Relaxed point defects in AlAgMg2Te4 (I-42m)

Each is one defect in a periodic cell, named by the atoms that it adds and removes. Nearby atoms may have rearranged, and its site needn't be the most stable one. Unless it was free, the lattice is the bulk crystal's, which may come from another functional.

Ag in place of one Te atom (Ag7Al6Mg12Te23, charge -1), relaxed in r2SCAN+rVV10:
48
Lattice="3.2007 -9.6021 -6.2074 3.2007 9.6021 -6.2074 9.6021 -3.2007 6.2074" pbc="T T T"
Mg 6.379 -3.227 -9.252
Te 8.153 -1.498 -7.916
Te 4.892 1.776 -7.906
Te 4.892 -4.872 -7.496
Al 9.641 -3.012 -6.342
Ag 6.409 0.02 -6.316
Al 3.29 3.158 -6.302
Ag 6.273 6.427 -6.255
Al 3.295 -3.23 -6.194
Al 9.595 3.225 -6.165
Ag 4.579 -8.266 -5.225
Ag 6.41 -6.426 -5.087
Te 14.307 -4.959 -4.732
Te 4.766 -1.613 -4.697
Te 11.193 -1.609 -4.741
Te 8.028 1.687 -4.676
Te 4.703 4.699 -4.704
Te 8.254 -4.459 -4.613
Mg 6.361 -8.996 -3.365
Mg 3.796 -6.479 -3.39
Mg 12.826 2.996 -3.255
Mg 9.421 6.419 -3.243
Mg 12.888 -3.19 -3.142
Mg 9.57 -0.029 -3.121
Mg 9.63 -6.313 -3.043
Mg 6.395 -3.134 -3.037
Mg 3.175 -0.011 -3.021
Mg 6.268 3.133 -3.025
Te 11.195 -11.414 -1.681
Te 1.407 -1.665 -1.67
Te 11.38 -4.853 -1.456
Te 11.271 1.468 -1.529
Te 7.859 4.872 -1.535
Te 7.99 -7.873 -1.406
Te 4.879 -4.823 -1.431
Te 7.899 -1.468 -1.409
Te 4.68 1.618 -1.267
Ag 9.74 -9.66 -0.092
Ag 9.424 3.038 -0.053
Ag 9.626 -3.209 0.05
Al 12.632 6.193 -0.048
Al 6.299 0.02 0.058
Te 11.466 -8.08 1.465
Te 7.921 -4.885 1.535
Te 11.348 -1.509 1.478
Te 4.648 -1.419 1.486
Te 7.856 1.467 1.617
Mg 9.667 -0.023 3.192

Ag in place of one Te atom (Ag7Al6Mg12Te23, charge -3), loosely relaxed in r2SCAN+rVV10:
48
Lattice="3.2007 -9.6021 -6.2074 3.2007 9.6021 -6.2074 9.6021 -3.2007 6.2074" pbc="T T T"
Ag 6.672 0.268 -9.67
Mg 6.349 -3.19 -9.235
Te 8.265 -1.656 -7.862
Te 4.735 1.852 -7.838
Te 4.774 -4.838 -7.61
Ag 6.445 0.027 -6.566
Al 3.231 -3.257 -6.196
Al 9.595 -3.192 -6.179
Al 3.908 -8.839 -6.025
Ag 5.852 -7.016 -5.782
Te 8.022 -4.786 -4.812
Te 4.811 -1.632 -4.817
Te 8.044 1.661 -4.751
Te 14.407 -4.841 -4.675
Te 11.17 -1.682 -4.677
Te 4.686 4.729 -4.702
Mg 6.184 -8.762 -3.616
Mg 4.079 -6.68 -3.641
Mg 9.51 -6.369 -3.071
Mg 12.867 -3.259 -3.061
Mg 6.411 -3.24 -3.148
Mg 3.21 -0.085 -3.12
Mg 9.6 0.003 -3.129
Mg 6.371 3.193 -3.109
Te 11.278 -11.327 -1.493
Te 4.878 -4.885 -1.496
Te 1.498 -1.472 -1.501
Te 7.889 -1.516 -1.496
Te 11.257 1.537 -1.502
Te 4.796 1.561 -1.485
Te 7.921 4.875 -1.508
Te 7.929 -7.957 -1.427
Te 11.256 -4.904 -1.443
Ag 3.164 -3.181 -0.064
Ag 9.724 -9.58 0.024
Al 6.432 -6.371 0.012
Al 6.286 -0.016 -0.004
Al 12.772 -0.032 0.002
Ag 9.51 3.138 0.047
Ag 9.551 -3.213 0.058
Te 11.24 -1.518 1.548
Te 4.674 -1.377 1.539
Te 7.813 1.497 1.526
Te 11.519 -8.068 1.605
Te 7.909 -4.887 1.609
Mg 9.744 -6.463 3.127
Mg 6.311 -3.066 3.102
Mg 9.511 0.008 3.169

Ag in place of one Te atom (Ag7Al6Mg12Te23, charge +2, atomic moments summing to 0.4 μB), relaxed in r2SCAN+rVV10:
48
Lattice="3.2007 -9.6021 -6.2074 3.2007 9.6021 -6.2074 9.6021 -3.2007 6.2074" pbc="T T T"
Mg 6.445 -3.329 -9.387
Mg 10.144 -0.286 -8.94
Mg 6.089 3.805 -8.899
Ag 5.749 -0.64 -8.578
Te 4.735 -4.745 -7.731
Te 8.169 -1.721 -7.727
Te 4.699 1.789 -7.715
Ag 6.838 -6.001 -6.568
Al 3.294 -3.13 -6.255
Al 9.673 -3.185 -6.098
Ag 6.552 0.14 -6.104
Al 3.159 3.223 -6.098
Te 4.782 -1.583 -4.763
Te 14.35 -4.839 -4.684
Te 11.109 -1.513 -4.72
Te 4.825 4.679 -4.719
Te 8.155 -4.653 -4.616
Te 8.157 1.777 -4.649
Mg 12.7 -3.095 -3.186
Mg 9.771 -6.334 -3.135
Mg 6.484 -3.016 -3.149
Mg 3.183 0.015 -3.144
Mg 9.644 0.106 -3.015
Mg 6.449 3.224 -3.011
Te 5.093 -4.81 -1.565
Te 11.256 -11.24 -1.507
Te 8.005 -7.743 -1.537
Te 11.344 -4.793 -1.49
Te 1.601 -1.552 -1.52
Te 7.982 -1.444 -1.477
Te 4.883 1.499 -1.526
Te 11.442 1.571 -1.523
Te 7.949 5.01 -1.514
Al 11.92 5.487 -0.911
Ag 3.205 -3.364 -0.165
Ag 9.54 3.131 -0.236
Ag 9.532 -9.565 -0.124
Al 6.465 -6.342 0.049
Ag 9.591 -3.196 -0.03
Al 6.422 0.036 0.004
Te 11.329 -7.936 1.328
Te 4.809 -1.544 1.342
Te 7.978 -4.827 1.518
Te 11.243 -1.532 1.499
Te 7.968 1.546 1.459
Mg 9.741 -6.372 2.978
Mg 6.417 -3.089 3.002
Mg 9.585 -0.016 3.083

Ag in place of one Te atom (Ag7Al6Mg12Te23, charge -2, atomic moments summing to 0.4 μB), loosely relaxed in r2SCAN+rVV10:
48
Lattice="3.2007 -9.6021 -6.2074 3.2007 9.6021 -6.2074 9.6021 -3.2007 6.2074" pbc="T T T"
Ag 6.622 0.21 -9.699
Mg 6.338 -3.201 -9.266
Te 8.248 -1.661 -7.893
Te 4.725 1.837 -7.886
Te 4.784 -4.803 -7.593
Ag 6.426 0.024 -6.592
Al 3.21 -3.233 -6.195
Al 9.553 -3.223 -6.202
Al 3.961 -8.843 -6
Ag 5.831 -7.017 -5.813
Te 7.975 -4.827 -4.816
Te 4.798 -1.614 -4.818
Te 8.033 1.65 -4.776
Te 14.395 -4.839 -4.699
Te 11.119 -1.709 -4.698
Te 4.709 4.734 -4.712
Mg 6.136 -8.918 -3.606
Mg 3.899 -6.702 -3.612
Mg 6.398 -3.226 -3.161
Mg 9.525 -6.382 -3.09
Mg 12.825 -3.276 -3.086
Mg 3.25 -0.039 -3.104
Mg 9.597 0.014 -3.139
Mg 6.392 3.193 -3.118
Te 4.864 -4.915 -1.55
Te 7.878 -7.96 -1.495
Te 11.235 -4.899 -1.451
Te 7.902 -1.525 -1.512
Te 11.273 1.539 -1.508
Te 4.838 1.572 -1.457
Te 7.925 4.882 -1.505
Te 11.384 -11.268 -1.374
Te 1.559 -1.401 -1.403
Ag 9.651 -9.557 0.034
Al 6.412 -6.377 -0.002
Ag 3.236 -3.184 -0.023
Al 6.333 -0.026 -0.002
Al 12.799 -0.018 -0.008
Ag 9.503 3.119 0.011
Ag 9.558 -3.199 0.059
Te 11.273 -1.517 1.533
Te 7.852 1.487 1.536
Te 11.45 -8.008 1.611
Te 7.905 -4.877 1.598
Te 4.762 -1.405 1.578
Mg 9.727 -6.373 3.193
Mg 6.411 -3.069 3.201
Mg 9.578 0.025 3.167

Ag in place of one Te atom (Ag7Al6Mg12Te23, charge -4, atomic moments summing to 0.3 μB), loosely relaxed in r2SCAN+rVV10:
48
Lattice="3.2007 -9.6021 -6.2074 3.2007 9.6021 -6.2074 9.6021 -3.2007 6.2074" pbc="T T T"
Ag 6.653 0.229 -9.689
Mg 6.342 -3.161 -9.229
Te 8.282 -1.677 -7.829
Te 4.703 1.864 -7.797
Te 4.762 -4.808 -7.612
Ag 6.455 0.037 -6.596
Al 3.206 -3.24 -6.207
Al 9.612 -3.204 -6.162
Al 4.129 -8.701 -5.855
Ag 5.98 -6.895 -5.601
Te 8.055 -4.801 -4.77
Te 4.807 -1.627 -4.827
Te 8.052 1.673 -4.765
Te 11.19 -1.659 -4.691
Te 4.675 4.747 -4.695
Te 14.339 -4.869 -4.639
Mg 6.138 -8.874 -3.663
Mg 3.965 -6.707 -3.669
Mg 6.377 -3.264 -3.161
Mg 9.515 -6.42 -3.06
Mg 12.858 -3.234 -3.056
Mg 3.191 -0.106 -3.106
Mg 9.607 0.008 -3.142
Mg 6.376 3.201 -3.122
Te 11.314 -11.372 -1.465
Te 7.894 -7.988 -1.456
Te 4.853 -4.906 -1.513
Te 11.228 -4.887 -1.453
Te 1.479 -1.479 -1.516
Te 7.895 -1.53 -1.533
Te 4.832 1.544 -1.508
Te 11.25 1.549 -1.511
Te 7.932 4.889 -1.535
Ag 9.752 -9.573 -0.057
Ag 3.154 -3.169 -0.101
Al 6.432 -6.373 -0.024
Al 6.294 -0.047 -0.016
Al 12.742 -0.023 0.029
Ag 9.478 3.132 0.025
Ag 9.542 -3.204 0.061
Te 4.731 -1.449 1.515
Te 7.822 1.473 1.512
Te 11.447 -8.012 1.568
Te 7.895 -4.897 1.584
Te 11.213 -1.514 1.573
Mg 9.743 -6.426 3.103
Mg 6.375 -3.048 3.101
Mg 9.488 -0.009 3.217

Ag in place of one Mg atom (Ag7Al6Mg11Te24, charge -1), relaxed in r2SCAN+rVV10:
48
Lattice="3.2007 -9.6021 -6.2074 3.2007 9.6021 -6.2074 9.6021 -3.2007 6.2074" pbc="T T T"
Mg 6.39 -3.194 -9.311
Ag 6.408 3.191 -9.301
Te 4.718 -4.709 -7.701
Te 8.078 -1.671 -7.71
Te 4.723 1.675 -7.698
Al 3.238 -9.589 -6.2
Ag 6.406 -6.416 -6.211
Al 9.599 -3.191 -6.208
Ag 6.371 0.002 -6.2
Al 3.208 3.157 -6.215
Ag 6.411 6.384 -6.198
Te 4.727 -8.066 -4.726
Te 8.075 -4.717 -4.714
Te 14.482 -4.707 -4.709
Te 4.717 -1.697 -4.698
Te 11.132 -1.669 -4.716
Te 8.091 1.676 -4.716
Te 4.705 4.718 -4.7
Mg 6.37 -9.579 -3.144
Mg 9.587 -6.399 -3.1
Mg 6.377 -3.228 -3.074
Mg 12.818 -3.174 -3.083
Mg 3.196 -0.019 -3.102
Mg 9.612 0.008 -3.108
Mg 6.407 3.196 -3.125
Te 11.277 -11.29 -1.496
Te 7.899 -7.917 -1.518
Te 4.872 -4.877 -1.489
Te 11.275 -4.874 -1.516
Te 1.523 -1.542 -1.502
Te 7.932 -1.522 -1.506
Te 4.894 1.511 -1.514
Te 11.292 1.515 -1.496
Te 7.918 4.879 -1.502
Ag 9.599 -9.565 -0.011
Al 6.389 -6.366 -0.019
Al 12.761 -6.415 0.018
Ag 9.6 -3.209 0.01
Al 6.408 -0.007 -0.001
Ag 9.615 3.202 0.001
Te 11.282 -7.943 1.49
Te 7.931 -4.887 1.518
Te 4.887 -1.518 1.508
Te 11.263 -1.526 1.524
Te 7.924 1.528 1.503
Mg 9.635 -6.435 3.075
Mg 6.41 -3.202 3.102
Mg 9.595 0.004 3.126

Ag in place of one Al atom (Ag7Al5Mg12Te24, charge -2), relaxed in r2SCAN+rVV10:
48
Lattice="3.2007 -9.6021 -6.2074 3.2007 9.6021 -6.2074 9.6021 -3.2007 6.2074" pbc="T T T"
Mg 6.316 -3.191 -9.303
Te 4.729 -4.788 -7.687
Te 8.109 -1.697 -7.737
Te 4.707 1.693 -7.724
Ag 6.437 0.016 -6.269
Ag 6.322 6.386 -6.262
Al 3.213 -3.25 -6.208
Al 9.641 -3.175 -6.213
Ag 6.448 -6.408 -6.12
Te 4.775 -1.684 -4.771
Te 8.131 -4.689 -4.693
Te 11.148 -1.667 -4.681
Te 8.079 1.686 -4.707
Te 4.697 4.726 -4.687
Te 4.811 -8.012 -4.62
Te 14.396 -4.797 -4.627
Mg 6.407 -9.535 -3.106
Mg 3.279 -6.421 -3.101
Mg 9.611 -6.41 -3.091
Mg 12.806 -3.279 -3.09
Mg 6.395 -3.207 -3.113
Mg 3.187 -0.078 -3.132
Mg 9.605 0.001 -3.097
Mg 6.391 3.214 -3.101
Te 11.199 -11.213 -1.61
Te 1.575 -1.582 -1.609
Te 7.942 -7.902 -1.458
Te 4.894 -4.854 -1.465
Te 7.904 -1.515 -1.498
Te 4.855 1.519 -1.542
Te 11.282 1.533 -1.514
Te 7.934 4.9 -1.528
Te 11.245 -4.893 -1.435
Ag 12.797 -12.785 0.005
Ag 9.623 -9.62 -0.04
Al 6.416 -6.379 0.007
Al 6.338 -0.002 -0.008
Al 12.793 0.003 -0.003
Ag 9.597 3.214 0.022
Ag 9.566 -3.189 0.055
Te 7.875 1.539 1.446
Te 11.307 -7.978 1.494
Te 7.905 -4.886 1.549
Te 4.797 -1.523 1.451
Te 11.28 -1.507 1.511
Mg 9.678 -6.408 3.089
Mg 6.385 -3.107 3.077
Mg 9.524 0.004 3.094

Ag in place of one Al atom (Ag7Al5Mg12Te24, charge -1, atomic moments summing to 0.7 μB), relaxed in r2SCAN+rVV10:
48
Lattice="3.2007 -9.6021 -6.2074 3.2007 9.6021 -6.2074 9.6021 -3.2007 6.2074" pbc="T T T"
Ag 6.405 0.007 -12.368
Mg 6.323 -3.179 -9.302
Te 4.732 -4.773 -7.685
Te 8.104 -1.695 -7.731
Te 4.707 1.686 -7.714
Ag 6.433 0.009 -6.264
Ag 6.31 6.421 -6.266
Al 3.211 -3.239 -6.206
Al 9.635 -3.176 -6.206
Al 9.606 3.213 -6.186
Ag 6.452 -6.391 -6.14
Te 4.772 -1.689 -4.759
Te 8.127 -4.692 -4.692
Te 11.159 -1.671 -4.688
Te 8.073 1.679 -4.706
Te 4.696 4.748 -4.7
Te 4.825 -7.996 -4.628
Te 14.369 -4.791 -4.633
Mg 3.22 -0.029 -3.164
Mg 6.402 -9.541 -3.083
Mg 3.266 -6.433 -3.079
Mg 9.613 -6.399 -3.089
Mg 12.792 -3.272 -3.065
Mg 6.405 -3.202 -3.111
Mg 9.607 -0.002 -3.101
Mg 6.385 3.217 -3.11
Te 11.241 -11.267 -1.632
Te 1.546 -1.532 -1.646
Te 4.883 -4.845 -1.464
Te 7.908 -1.516 -1.497
Te 4.859 1.529 -1.533
Te 11.271 1.534 -1.507
Te 7.92 4.884 -1.514
Te 7.959 -7.916 -1.45
Te 11.24 -4.896 -1.429
Ag 9.655 -9.65 -0.039
Ag 9.565 -3.187 0.045
Al 6.35 -0.002 -0.013
Al 12.799 0.012 -0.01
Ag 9.58 3.199 0.026
Te 11.313 -7.982 1.5
Te 7.908 -4.883 1.532
Te 4.797 -1.514 1.458
Te 11.285 -1.507 1.49
Te 7.876 1.523 1.475
Mg 9.634 -6.432 3.073
Mg 6.351 -3.164 3.062
Mg 9.58 0.014 3.075

Mg in place of one Te atom (Ag6Al6Mg13Te23, charge +2), relaxed in r2SCAN+rVV10:
48
Lattice="3.2007 -9.6021 -6.2074 3.2007 9.6021 -6.2074 9.6021 -3.2007 6.2074" pbc="T T T"
Mg 6.323 -3.4 -9.36
Mg 6.493 0.087 -9.363
Te 4.67 1.707 -7.867
Te 8.088 -1.738 -7.849
Te 4.671 -4.784 -7.642
Ag 6.81 -6.041 -6.523
Ag 6.403 0.022 -6.403
Al 9.69 -3.189 -6.155
Al 3.217 -3.13 -6.204
Al 9.579 3.201 -6.203
Al 3.368 -9.452 -5.949
Te 4.761 -1.59 -4.764
Te 11.153 -1.545 -4.786
Te 8.028 1.651 -4.779
Te 14.417 -4.811 -4.725
Te 4.776 4.681 -4.749
Te 8.139 -4.614 -4.635
Mg 12.635 -3.243 -3.205
Mg 6.609 -9.696 -3.14
Mg 9.634 -6.391 -3.105
Mg 3.124 -6.194 -3.148
Mg 6.387 -3.093 -3.108
Mg 3.193 -0.007 -3.093
Mg 9.578 0.041 -3.124
Mg 6.411 3.156 -3.088
Te 7.89 -7.884 -1.559
Te 4.914 -4.884 -1.575
Te 11.255 -4.857 -1.483
Te 7.96 -1.499 -1.501
Te 4.889 1.477 -1.475
Te 11.31 1.526 -1.517
Te 7.923 4.892 -1.499
Te 11.374 -11.29 -1.37
Te 1.541 -1.425 -1.38
Ag 9.646 -9.518 -0.117
Ag 3.203 -3.239 -0.093
Ag 9.491 3.07 -0.064
Ag 9.542 -3.22 0.017
Al 6.441 -0.023 0.021
Al 12.746 0.022 0.052
Te 4.934 -1.632 1.448
Te 11.225 -7.814 1.459
Te 7.903 -4.895 1.517
Te 11.273 -1.565 1.481
Te 7.919 1.48 1.561
Mg 9.606 -0.07 3.121
Mg 9.622 -6.291 3.187
Mg 6.493 -3.19 3.188

Mg in place of one Te atom (Ag6Al6Mg13Te23, charge +4), loosely relaxed in r2SCAN+rVV10:
48
Lattice="3.2007 -9.6021 -6.2074 3.2007 9.6021 -6.2074 9.6021 -3.2007 6.2074" pbc="T T T"
Mg 6.439 -3.353 -9.176
Mg 9.964 -0.249 -8.792
Mg 6.146 3.537 -8.717
Te 4.523 -4.947 -7.792
Te 8.022 -1.704 -7.597
Te 4.655 1.624 -7.494
Ag 6.697 -6.134 -6.626
Al 9.599 -3.168 -6.09
Ag 12.704 -0.015 -6.114
Ag 6.468 0.056 -6.075
Ag 6.466 6.398 -6.128
Al 3.238 3.249 -6.018
Al 9.64 3.21 -6.005
Te 4.869 -1.89 -4.81
Te 8.071 -4.773 -4.7
Te 11.087 -1.638 -4.589
Te 8.102 1.681 -4.57
Te 4.817 4.756 -4.606
Te 14.582 -4.598 -4.301
Mg 3.245 -0.308 -3.411
Mg 9.649 -6.369 -3.089
Mg 6.518 -3.209 -3.025
Mg 6.456 3.22 -2.992
Mg 12.646 -3.144 -2.927
Mg 9.644 0.075 -2.949
Te 4.732 1.372 -1.648
Mg 1.559 1.597 -1.576
Te 7.975 5.015 -1.461
Te 11.341 -11.278 -1.352
Te 8.005 -7.8 -1.378
Te 11.252 -4.929 -1.351
Te 5.024 -4.819 -1.35
Te 7.963 -1.491 -1.4
Te 11.394 1.604 -1.37
Te 1.522 -1.411 -1.335
Al 11.866 5.485 -0.536
Ag 9.933 3.602 -0.08
Al 6.398 0.076 -0.021
Al 12.775 -6.524 0.05
Ag 9.548 -3.24 0.111
Te 7.928 1.821 1.225
Te 4.843 -1.376 1.506
Te 11.336 -8.091 1.559
Te 11.229 -1.538 1.646
Te 7.973 -4.871 1.699
Mg 9.238 0.055 2.776
Mg 6.367 -3.085 3.033
Mg 9.737 -6.46 3.095

Mg in place of one Te atom (Ag6Al6Mg13Te23, charge -2, atomic moments summing to 0.7 μB), loosely relaxed in r2SCAN+rVV10:
48
Lattice="3.2007 -9.6021 -6.2074 3.2007 9.6021 -6.2074 9.6021 -3.2007 6.2074" pbc="T T T"
Mg 6.767 0.306 -9.67
Mg 6.366 -3.216 -9.248
Te 8.279 -1.621 -7.873
Te 4.828 1.892 -7.893
Te 4.818 -4.818 -7.585
Ag 6.478 0.058 -6.535
Al 3.279 -3.181 -6.259
Al 9.555 -3.26 -6.154
Ag 6.304 6.512 -6.163
Ag 5.024 -7.817 -5.107
Te 7.975 -4.847 -4.807
Te 14.558 -4.705 -4.799
Te 4.851 -1.588 -4.83
Te 8.047 1.709 -4.762
Te 11.132 -1.669 -4.725
Te 4.707 4.734 -4.682
Mg 6.508 -9.064 -3.276
Mg 3.749 -6.32 -3.325
Mg 6.474 -3.19 -3.178
Mg 12.889 -3.147 -3.161
Mg 9.611 0.048 -3.15
Mg 9.485 6.417 -3.174
Mg 9.581 -6.304 -3.102
Mg 3.293 -0.018 -3.127
Mg 6.32 3.135 -3.048
Te 11.214 -11.327 -1.654
Te 1.535 -1.597 -1.699
Te 11.355 -4.81 -1.53
Te 7.947 -1.474 -1.524
Te 11.271 1.557 -1.506
Te 7.9 4.854 -1.507
Te 4.928 -4.7 -1.402
Te 4.739 1.581 -1.369
Te 8.081 -7.858 -1.33
Al 0.306 0.259 -0.182
Al 6.427 -6.327 0.004
Ag 9.627 -3.169 -0.008
Al 6.36 0.028 -0.031
Al 12.785 -0.007 0.006
Ag 9.549 3.177 -0.006
Ag 9.78 -9.67 0.055
Te 11.432 -7.92 1.497
Te 7.939 -4.831 1.523
Te 4.821 -1.423 1.508
Te 7.89 1.537 1.528
Te 11.271 -1.509 1.551
Mg 9.623 -6.477 2.996
Mg 9.598 0.058 3.162

Mg in place of one Te atom (Ag6Al6Mg13Te23, charge -4), loosely relaxed in r2SCAN+rVV10:
48
Lattice="3.2007 -9.6021 -6.2074 3.2007 9.6021 -6.2074 9.6021 -3.2007 6.2074" pbc="T T T"
Mg 6.979 0.47 -9.591
Mg 6.351 -3.106 -9.229
Te 4.809 1.961 -7.885
Te 8.321 -1.656 -7.82
Te 4.733 -4.73 -7.647
Ag 6.508 0.105 -6.614
Ag 6.279 6.412 -6.173
Al 3.8 -9.105 -6.129
Al 9.455 -3.362 -6.046
Ag 5.411 -7.52 -5.003
Te 4.847 -1.572 -4.893
Te 7.773 -5.1 -4.845
Te 14.595 -4.65 -4.774
Te 8.049 1.691 -4.753
Te 11.158 -1.687 -4.734
Te 4.629 4.731 -4.626
Mg 3.622 -6.266 -3.561
Mg 6.645 -9.237 -3.451
Mg 6.394 -3.306 -3.245
Mg 12.95 -3.11 -3.173
Mg 3.247 -0.058 -3.169
Mg 9.666 0.033 -3.179
Mg 9.482 -6.389 -3.119
Mg 6.334 3.155 -3.072
Mg 12.78 3.22 -3.091
Mg 9.59 6.378 -3.042
Te 11.283 -4.781 -1.625
Te 1.552 -1.537 -1.607
Te 7.932 -1.534 -1.64
Te 11.309 -11.34 -1.527
Te 4.778 1.508 -1.453
Te 11.194 1.597 -1.468
Te 7.88 4.834 -1.481
Te 4.862 -4.789 -1.441
Te 8.047 -7.949 -1.322
Al 12.812 -6.305 -0.106
Al 6.369 -0.054 -0.085
Al 6.407 -6.374 -0.031
Ag 9.581 -3.179 -0.039
Al 12.723 -0.026 0.012
Ag 9.827 -9.655 0.095
Ag 9.558 3.276 0.147
Te 11.325 -7.742 1.485
Te 7.915 -4.859 1.5
Te 4.959 -1.625 1.451
Te 7.844 1.5 1.487
Te 11.178 -1.524 1.577
Mg 9.521 0.058 3.179

Mg in place of one Te atom (Ag6Al6Mg13Te23, charge +3, atomic moments summing to 0.5 μB), loosely relaxed in r2SCAN+rVV10:
48
Lattice="3.2007 -9.6021 -6.2074 3.2007 9.6021 -6.2074 9.6021 -3.2007 6.2074" pbc="T T T"
Mg 6.39 -3.289 -9.229
Mg 9.994 -0.29 -8.799
Mg 6.095 3.564 -8.716
Te 4.54 -4.92 -7.79
Te 8.019 -1.698 -7.606
Te 4.655 1.613 -7.501
Ag 6.696 -6.129 -6.623
Al 3.175 -3.317 -6.149
Al 9.591 -3.157 -6.092
Ag 12.724 -0.014 -6.117
Ag 6.497 0.083 -6.092
Ag 6.452 6.379 -6.143
Al 3.231 3.225 -6.016
Al 9.635 3.209 -6.009
Te 4.887 -1.868 -4.83
Te 8.07 -4.764 -4.69
Te 11.103 -1.651 -4.585
Te 4.797 4.753 -4.601
Te 8.109 1.696 -4.544
Te 14.671 -4.52 -4.4
Mg 3.254 -0.331 -3.377
Mg 9.641 -6.37 -3.07
Mg 6.501 -3.203 -3.027
Mg 12.719 -3.203 -2.99
Mg 6.451 3.25 -2.975
Mg 9.67 0.069 -2.947
Te 4.749 1.382 -1.637
Mg 1.521 1.56 -1.541
Te 7.989 -7.815 -1.377
Te 11.274 -4.917 -1.367
Te 5.014 -4.837 -1.367
Te 7.955 -1.482 -1.411
Te 7.958 5.023 -1.435
Te 11.38 -11.211 -1.349
Te 1.61 -1.376 -1.332
Te 11.386 1.581 -1.34
Al 11.719 5.314 -0.799
Al 6.375 0.052 0
Ag 9.865 3.542 0.009
Ag 9.572 -3.215 0.087
Te 7.883 1.782 1.26
Te 4.877 -1.454 1.525
Te 11.283 -8.016 1.593
Te 7.984 -4.857 1.647
Te 11.237 -1.54 1.669
Mg 9.218 0.05 2.821
Mg 6.452 -3.096 3.115
Mg 9.713 -6.366 3.188

Mg in place of one Te atom (Ag6Al6Mg13Te23, charge +1, atomic moments summing to 0.4 μB), relaxed in r2SCAN+rVV10:
48
Lattice="3.2007 -9.6021 -6.2074 3.2007 9.6021 -6.2074 9.6021 -3.2007 6.2074" pbc="T T T"
Mg 6.562 0.16 -9.465
Mg 6.349 -3.34 -9.33
Te 4.703 1.752 -7.851
Te 8.137 -1.712 -7.845
Te 4.669 -4.794 -7.684
Ag 6.766 -6.068 -6.495
Ag 6.414 0.016 -6.432
Al 3.227 -3.203 -6.166
Al 9.648 -3.2 -6.173
Al 3.383 -9.46 -6.147
Te 4.796 -1.627 -4.779
Te 8.04 1.656 -4.778
Te 14.445 -4.77 -4.721
Te 11.126 -1.612 -4.728
Te 4.745 4.698 -4.745
Te 8.127 -4.65 -4.614
Mg 6.349 -9.309 -3.196
Mg 3.52 -6.457 -3.186
Mg 12.687 -3.242 -3.124
Mg 6.391 -3.114 -3.071
Mg 3.195 -0.047 -3.146
Mg 9.557 0.03 -3.109
Mg 6.396 3.162 -3.117
Mg 9.628 -6.4 -3.045
Te 11.272 -11.325 -1.487
Te 7.951 -7.91 -1.453
Te 4.911 -4.826 -1.476
Te 1.522 -1.523 -1.529
Te 7.927 -1.489 -1.455
Te 4.859 1.481 -1.511
Te 11.28 1.536 -1.517
Te 7.903 4.877 -1.507
Te 11.274 -4.885 -1.426
Ag 9.511 3.119 -0.058
Ag 9.683 -9.588 -0.004
Al 6.412 -6.377 0.02
Ag 3.176 -3.165 -0.017
Ag 9.555 -3.208 0.043
Al 6.38 0.001 0.038
Al 12.754 0.014 0.013
Te 11.405 -8.006 1.542
Te 11.277 -1.538 1.492
Te 4.773 -1.44 1.526
Te 7.899 1.52 1.54
Te 7.911 -4.884 1.558
Mg 9.658 -6.436 3.081
Mg 6.352 -3.155 3.093
Mg 9.55 -0.069 3.099

Mg in place of one Te atom (Ag6Al6Mg13Te23, charge -1, atomic moments summing to 0.4 μB), loosely relaxed in r2SCAN+rVV10:
48
Lattice="3.2007 -9.6021 -6.2074 3.2007 9.6021 -6.2074 9.6021 -3.2007 6.2074" pbc="T T T"
Mg 6.655 0.208 -9.641
Mg 6.368 -3.289 -9.266
Te 8.239 -1.576 -7.932
Te 4.812 1.848 -7.891
Te 4.838 -4.878 -7.58
Ag 6.463 0.049 -6.485
Al 3.311 -3.232 -6.247
Al 9.596 -3.2 -6.21
Ag 4.95 -7.932 -5.16
Te 7.998 -4.754 -4.863
Te 14.523 -4.757 -4.816
Te 4.841 -1.603 -4.821
Te 8.057 1.719 -4.766
Te 11.129 -1.643 -4.737
Te 4.734 4.734 -4.723
Mg 6.505 -8.873 -3.196
Mg 12.838 -3.181 -3.164
Mg 6.5 -3.148 -3.175
Mg 3.86 -6.451 -3.134
Mg 9.588 -6.243 -3.138
Mg 3.292 -0.001 -3.137
Mg 9.581 0.045 -3.134
Mg 6.318 3.137 -3.06
Te 11.187 -11.298 -1.675
Te 1.536 -1.606 -1.716
Te 11.365 -4.844 -1.496
Te 7.933 -1.461 -1.479
Te 11.277 1.56 -1.531
Te 7.901 4.893 -1.542
Te 4.987 -4.676 -1.369
Te 4.721 1.612 -1.383
Te 8.147 -7.787 -1.287
Al 0.187 0.17 -0.251
Ag 9.5 3.144 -0.067
Ag 9.621 -3.185 0.001
Ag 3.123 -3.067 0.038
Al 12.779 0.013 -0.01
Al 6.325 0.063 -0.029
Ag 9.797 -9.648 0.085
Al 6.473 -6.293 0.067
Te 11.586 -8.061 1.548
Te 11.286 -1.506 1.518
Te 4.721 -1.312 1.532
Te 7.871 1.556 1.527
Te 7.984 -4.822 1.594
Mg 9.7 -6.559 2.967
Mg 6.248 -3.127 2.98
Mg 9.605 0.058 3.119
